Relaxed structures from a DFT study of an O vacancy in amorphous In-Ga-Zn oxide (In:Ga:Zn = 2:3:1)

They can include metastable forms and reference structures, such as a clean host or a free molecule. Learned potentials proposed many of the starting structures, and made any amorphous part.

A periodic cell (Ga36In24O101Zn12), relaxed in HSE06:
173
Lattice="12.9819 0 0 0 12.9819 0 0 0 12.9819" pbc="T T T"
O 10.45 10.778 0.046
O 8.531 12.858 0.045
In 10.616 0.143 0.059
O 0.354 9.406 0.228
Ga 8.644 4.777 0.362
O 2.608 12.471 0.59
O 3.654 8.998 0.701
Ga 2.774 3.138 0.848
O 7.107 3.843 0.846
O 7.061 10.841 0.824
Ga 0.337 6.121 0.94
O 1.777 4.655 1.042
Ga 8.849 10.559 1.038
O 6.622 7.905 1.074
In 11.471 9.165 1.142
In 1.039 0.643 1.155
O 0 2.517 1.157
Ga 3.233 5.819 1.249
O 11.696 7.086 1.166
O 4.294 4.128 1.26
O 10.112 4.21 1.341
In 6.819 12.877 1.344
O 9.338 8.81 1.442
In 3.898 11.057 1.398
Zn 1.758 8.983 1.463
O 1.694 7.084 1.831
Ga 5.002 8.292 1.81
O 10.417 1.091 2.008
O 2.721 1.811 2.119
Ga 5.843 3.907 2.214
Ga 8.024 7.831 2.292
O 4.97 12.606 2.271
O 4.333 6.713 2.427
Ga 9.879 2.792 2.497
O 8.482 6.062 2.567
In 10.635 6.096 2.631
O 9.629 11.208 2.643
Ga 12.855 3.43 2.719
O 12.697 5.27 2.673
O 5.047 9.801 2.844
O 12.508 9.904 2.918
O 2.448 10.321 2.893
Ga 4.25 1.129 2.978
O 7.971 0.397 3.068
O 5.719 2.257 3.106
O 0.79 12.885 3.107
Ga 9.756 12.897 3.265
Ga 0.877 11.061 3.445
O 8.348 3.115 3.502
O 6.125 5 3.628
O 11.266 3.131 3.717
Zn 1.093 6.624 3.653
O 10.758 7.813 3.914
O 7.919 8.754 3.884
O 0.967 2.857 4.107
Ga 7.956 4.879 4.12
Zn 9.35 10.013 4.137
Ga 7.195 1.65 4.17
Ga 1.578 1.131 4.278
O 2.397 5.408 4.401
Ga 4.056 9.82 4.37
In 4.393 6.203 4.474
Ga 12.066 8.981 4.501
O 3.393 1.011 4.616
O 9.821 5.368 4.647
O 3.444 8.143 4.782
O 10.596 0.097 4.899
O 6.035 0.259 4.918
O 0.448 7.864 4.984
Ga 11.083 4.172 5.246
Ga 1.367 4.238 5.317
O 0.649 10.862 5.271
O 6.103 7.201 5.391
O 10.877 10.121 5.385
Zn 9.928 7.165 5.53
O 5.761 10.07 5.521
Ga 7.119 8.717 5.557
Zn 12.032 11.947 5.677
O 0.887 0.402 5.843
O 12.669 4.931 5.795
O 8.268 10.894 5.758
Ga 6.679 11.751 5.763
O 7.903 1.842 5.942
O 3.291 10.76 5.859
O 7.45 4.621 5.987
In 2.065 8.316 6.251
In 4.71 0.963 6.37
In 9.859 1.293 6.428
O 4.559 5.265 6.411
Ga 1.892 11.861 6.402
Ga 6.291 5.884 6.63
O 8.53 8.027 6.615
O 10.387 3.292 6.684
O 2.073 3.395 6.77
Ga 7.274 3.132 7.14
In 9.8 10.826 7.165
O 10.898 7.162 7.267
O 5.784 12.227 7.35
O 3.029 0.376 7.402
O 1.811 6.383 7.36
In 1.237 1.671 7.534
O 5.513 2.5 7.52
In 4.693 10.27 7.455
In 12.698 6.288 7.601
O 11.789 11.378 7.627
O 12.172 1.597 7.683
O 0.785 8.813 7.822
O 9.586 12.829 7.824
In 3.194 4.865 7.861
O 3.684 8.476 7.886
Ga 9.443 7.746 8.248
O 1.482 11.567 8.191
Ga 11.399 3.199 8.272
O 6.593 6.309 8.337
O 6.401 9.31 8.254
Ga 0.09 10.366 8.474
O 7.971 3.571 8.73
O 12.393 4.593 8.793
O 9.492 9.561 8.857
In 2.175 7.677 9.138
In 11.237 0.168 9.158
In 5.397 7.76 9.23
O 4.087 11.22 9.224
Ga 2.806 12.712 9.21
Zn 5.705 12.493 9.302
O 10.403 2.208 9.416
Zn 4.803 2.593 9.365
O 3.092 3.599 9.488
O 1.57 1.236 9.57
O 3.819 6.266 9.595
Zn 7.59 9.928 9.565
O 9.199 6.677 9.739
O 0.279 6.894 9.683
In 7.613 5.229 9.831
O 4.403 0.78 10.046
O 12.513 10.178 10.259
O 7.001 11.659 10.416
Ga 1.935 2.724 10.622
Ga 12.849 5.311 10.677
O 9.913 12.131 10.69
O 7.835 1.508 10.818
Ga 9.36 2.603 10.811
O 5.51 3.838 10.775
O 2.294 8.934 10.844
O 4.974 9.042 10.914
Ga 3.56 10.439 10.85
O 2.3 11.957 10.898
In 0.215 12.266 10.912
O 6.29 6.501 10.976
In 10.209 10.044 10.979
Ga 4.7 5.462 11.083
O 0.476 3.624 11.205
Ga 8.247 12.755 11.185
O 11.177 5.07 11.441
Ga 10.18 6.595 11.4
In 0.178 8.394 11.41
O 8.05 9.332 11.392
O 8.4 4.029 11.535
O 11.02 8.22 11.518
Zn 3.666 8.034 12.011
Zn 6.355 10.38 11.999
In 3.885 0.334 12.132
In 6.635 2.709 12.1
O 0.587 6.412 12.131
O 10.495 2.047 12.174
O 2.736 2.18 12.229
Zn 7.353 7.66 12.217
O 4.593 11.277 12.248
Zn 12.003 3.169 12.467
O 3.791 6.208 12.477
O 8.837 6.453 12.66
O 12.639 12.826 12.844
O 5.691 1.119 12.971
